Relaxed structures: Pm-3m LaB6(111) on Fm-3m CoSi2(111)

3 cells of LaB6(111) on 7 of CoSi2(111), with [1-21] along [2-31]; the film is strained by −2.3% and −2.3% in the plane and +1.6% along its normal. The learned potential PET-MAD placed the film on the substrate, for up to three pairs of terminations. DFT then relaxed up to 6 Å on each side of the interface, with the rest of the substrate held and the rest of the film rigid, and the same atoms of each slab alone.

The interface (90 B, 28 Co, 15 La and 56 Si atoms), relaxed in r2SCAN+rVV10:
189
Lattice="-1.8766 9.7513 0 -7.5065 -6.5009 0 0 0 35.84" pbc="T T F"
Si -7.512 -4.333 6.573
Si -5.635 -1.082 6.573
Si -1.882 -1.083 6.573
Si -7.512 2.168 6.573
Si -3.759 2.168 6.573
Si -5.635 5.418 6.573
Si -1.882 5.418 6.573
Co -5.634 -3.252 7.19
Co -7.511 -0.002 7.19
Co -3.757 -0.002 7.19
Co -0.004 -0.002 7.19
Co -5.634 3.248 7.19
Co -1.881 3.248 7.19
Co -3.757 6.499 7.19
Si -7.51 -2.167 7.967
Si -3.757 -2.167 7.967
Si -5.634 1.083 7.967
Si -1.881 1.083 7.967
Si -7.51 4.333 7.967
Si -3.757 4.333 7.967
Si -1.881 7.584 7.967
Si -5.633 -3.249 9.491
Si -7.509 0.002 9.491
Si -3.756 0.001 9.491
Si -0.003 0.001 9.491
Si -5.633 3.252 9.491
Si -1.879 3.252 9.491
Si -3.756 6.502 9.491
Co -7.513 -2.167 10.264
Co -3.76 -2.167 10.264
Co -5.637 1.084 10.264
Co -1.883 1.084 10.264
Co -7.513 4.334 10.264
Co -3.76 4.334 10.264
Co -1.883 7.585 10.264
Si -7.51 -4.333 11.03
Si -5.633 -1.083 11.03
Si -1.88 -1.083 11.03
Si -7.51 2.168 11.03
Si -3.757 2.168 11.03
Si -5.633 5.418 11.03
Si -1.88 5.418 11.03
Si -7.481 -2.144 12.55
Si -5.623 1.063 12.55
Si -3.778 -2.151 12.551
Si -1.868 1.107 12.552
Si -7.493 4.318 12.555
Si -3.752 4.337 12.573
Si -1.893 7.591 12.553
Co -7.469 -4.301 13.325
Co -1.914 -1.064 13.321
Co -7.497 2.134 13.333
Co -3.766 2.143 13.33
Co -1.838 5.429 13.326
Co -5.647 5.451 13.329
Co -5.627 -1.077 13.405
Si -0.003 0.011 13.99
Si -1.875 3.254 14.037
Si -3.74 6.517 14.041
Si -7.482 0.004 14.149
Si -3.768 -0.007 14.147
Si -5.636 3.266 14.054
Si -5.633 -3.218 14.152
Si -7.484 -4.309 15.576
Si -1.895 -1.066 15.575
Si -3.782 2.098 15.573
Si -7.493 2.154 15.585
Si -1.786 5.439 15.569
Si -5.674 5.494 15.572
Si -5.625 -1.072 15.69
Co -7.506 -6.493 16.237
Co -1.901 3.187 16.319
Co -3.667 6.52 16.331
Co -5.678 3.325 16.354
Si -3.747 4.34 16.563
Co -5.628 -3.187 16.683
Co -7.449 -0.013 16.676
Co -3.788 -0.031 16.676
Si -1.8 1.025 16.969
Si -7.61 4.311 16.967
Si -1.847 7.692 16.968
Si -3.618 -2.255 17.065
Si -7.644 -2.231 17.064
Si -5.608 1.242 17.069
B -5.949 -4.035 18.652
B -4.322 -3.611 18.695
B -8.478 -0.96 18.704
B -2.92 0.109 18.652
B -8.026 0.661 18.655
B -4.096 1.314 18.7
B -2.459 1.839 18.72
B -6.544 4.45 18.698
B -2.251 6.692 18.701
La -5.632 -1.083 19.268
La -0.002 0.001 19.389
La -3.75 4.323 19.361
B -7.206 -3.647 19.723
B -3.295 -2.784 19.746
B -8.271 -2.264 19.75
B -2.628 -1.173 19.719
B -7.059 1.557 19.722
B -5.329 1.785 19.75
B -1.428 2.603 19.783
B -6.409 3.179 19.775
B -3.422 7.208 19.774
B -7.343 -2.625 21.197
B -3.439 -1.801 21.194
B -6.11 1.165 21.197
B -0.446 2.252 21.204
B -7.203 2.505 21.204
B -5.485 2.796 21.205
B -1.555 3.596 21.212
B -4.221 6.594 21.2
B -3.608 8.234 21.199
La -5 -4.315 21.64
La -8.743 -0.018 21.636
La -3.15 1.071 21.648
B -6.372 -1.766 22.217
B -4.669 -1.393 22.216
B -5.844 -0.104 22.218
B -0.201 0.98 22.229
B -8.426 2.929 22.229
B -4.502 3.653 22.227
B -2.791 4.019 22.227
B -3.964 5.316 22.224
B -2.627 9.077 22.227
B -6.751 -5.838 23.659
B -5.422 -2.075 23.653
B -6.583 -0.775 23.653
B -4.876 -0.416 23.652
B -0.952 0.311 23.659
B -9.179 2.258 23.659
B -3.547 3.343 23.659
B -4.706 4.644 23.657
B -2.999 5.001 23.657
La -6.254 2.162 24.174
La -0.624 3.245 24.174
La -4.377 7.579 24.174
B -5.765 -4.972 24.661
B -5.168 -3.36 24.663
B -7.827 -0.351 24.66
B -3.888 0.446 24.661
B -2.197 0.733 24.66
B -8.921 0.974 24.663
B -3.292 2.057 24.663
B -5.95 5.067 24.66
B -2.011 5.863 24.661
B -5.946 -4.006 26.112
B -2.94 0.096 26.114
B -7.995 0.648 26.113
B -4.069 1.411 26.112
B -2.365 1.731 26.113
B -6.694 4.43 26.114
B -1.064 5.513 26.114
B -6.119 6.065 26.113
B -2.192 6.829 26.112
La -5.625 -1.092 26.59
La -9.378 3.242 26.59
La -3.748 4.325 26.59
B -7.191 -3.577 27.114
B -2.69 -1.198 27.116
B -7 1.512 27.114
B -5.314 1.84 27.114
B -1.37 2.595 27.114
B -6.443 3.136 27.116
B -0.813 4.22 27.116
B -5.123 6.929 27.114
B -3.438 7.258 27.114
B -7.942 -4.22 28.592
B -7.387 -2.614 28.593
B -3.422 -1.854 28.597
B -6.065 1.198 28.592
B -7.175 2.48 28.597
B -5.511 2.803 28.593
B -1.546 3.563 28.597
B -4.189 6.615 28.592
B -3.634 8.221 28.593
La -8.751 -0.001 28.954
La -3.121 1.083 28.954
La -6.875 5.417 28.954
B -7.675 -5.601 29.381
B -6.324 -1.695 29.387
B -4.755 -1.394 29.384
B -5.798 -0.183 29.381
B -8.508 2.94 29.384
B -4.447 3.722 29.387
B -2.878 4.023 29.384
B -3.922 5.234 29.381
B -2.571 9.139 29.387

The strained slab of Pm-3m LaB6(111) alone (90 B and 15 La atoms), relaxed in r2SCAN+rVV10:
105
Lattice="-1.8766 9.7513 0 -7.5065 -6.5009 0 0 0 24" pbc="T T F"
B -5.881 -4.038 6.72
B -2.952 0.167 6.716
B -8.058 0.602 6.716
B -4.004 1.38 6.72
B -2.428 1.685 6.716
B -6.705 4.501 6.716
B -1.075 5.585 6.716
B -6.182 6.019 6.716
B -2.128 6.797 6.72
La -5.634 -1.088 7.191
La -0.004 -0.005 7.191
La -3.758 4.329 7.191
B -7.192 -3.583 7.563
B -2.69 -1.195 7.56
B -7.01 1.51 7.559
B -5.316 1.834 7.563
B -1.38 2.594 7.559
B -6.443 3.139 7.56
B -0.813 4.222 7.56
B -5.133 6.928 7.559
B -3.439 7.251 7.563
B -7.375 -2.601 9.026
B -3.452 -1.841 9.024
B -6.072 1.176 9.026
B -0.443 2.259 9.026
B -7.206 2.493 9.024
B -5.498 2.817 9.026
B -1.576 3.576 9.024
B -4.196 6.593 9.026
B -3.622 8.234 9.026
La -3.126 1.076 9.556
La -6.88 5.41 9.556
La -1.25 6.494 9.556
B -6.392 -1.752 10.05
B -4.68 -1.415 10.051
B -5.828 -0.1 10.05
B -0.198 0.984 10.05
B -8.433 2.919 10.051
B -4.516 3.665 10.05
B -2.803 4.003 10.051
B -3.951 5.318 10.05
B -2.639 9.083 10.05
B -6.756 -5.841 11.49
B -5.435 -2.074 11.49
B -6.585 -0.768 11.489
B -4.879 -0.424 11.49
B -0.955 0.315 11.489
B -9.188 2.26 11.49
B -3.558 3.343 11.49
B -4.708 4.649 11.489
B -3.003 4.994 11.49
La -2.507 -2.172 12.013
La -6.26 2.162 12.013
La -0.63 3.245 12.013
B -5.771 -4.972 12.5
B -5.174 -3.36 12.502
B -7.833 -0.351 12.499
B -3.894 0.446 12.5
B -2.203 0.733 12.499
B -8.928 0.974 12.502
B -3.298 2.057 12.502
B -5.956 5.067 12.499
B -2.018 5.863 12.5
B -5.952 -4.006 13.951
B -2.946 0.096 13.953
B -8.002 0.648 13.952
B -4.075 1.411 13.951
B -2.372 1.732 13.952
B -6.7 4.43 13.953
B -1.07 5.513 13.953
B -6.125 6.065 13.952
B -2.198 6.829 13.951
La -5.631 -1.092 14.429
La -3.754 4.325 14.429
La -1.877 9.743 14.429
B -7.197 -3.577 14.953
B -2.696 -1.198 14.955
B -7.006 1.512 14.953
B -5.321 1.84 14.953
B -1.376 2.595 14.953
B -6.449 3.136 14.955
B -0.819 4.22 14.955
B -5.129 6.929 14.953
B -3.444 7.258 14.953
B -7.393 -2.614 16.433
B -3.428 -1.854 16.436
B -6.071 1.198 16.432
B -0.441 2.281 16.432
B -7.182 2.48 16.436
B -5.517 2.803 16.433
B -1.552 3.563 16.436
B -4.195 6.615 16.432
B -3.64 8.221 16.433
La -3.127 1.083 16.794
La -6.881 5.417 16.794
La -1.251 6.5 16.794
B -6.33 -1.695 17.226
B -4.761 -1.394 17.223
B -5.804 -0.183 17.22
B -0.174 0.9 17.22
B -8.514 2.94 17.223
B -4.453 3.722 17.226
B -2.884 4.023 17.223
B -3.928 5.234 17.22
B -2.577 9.139 17.226
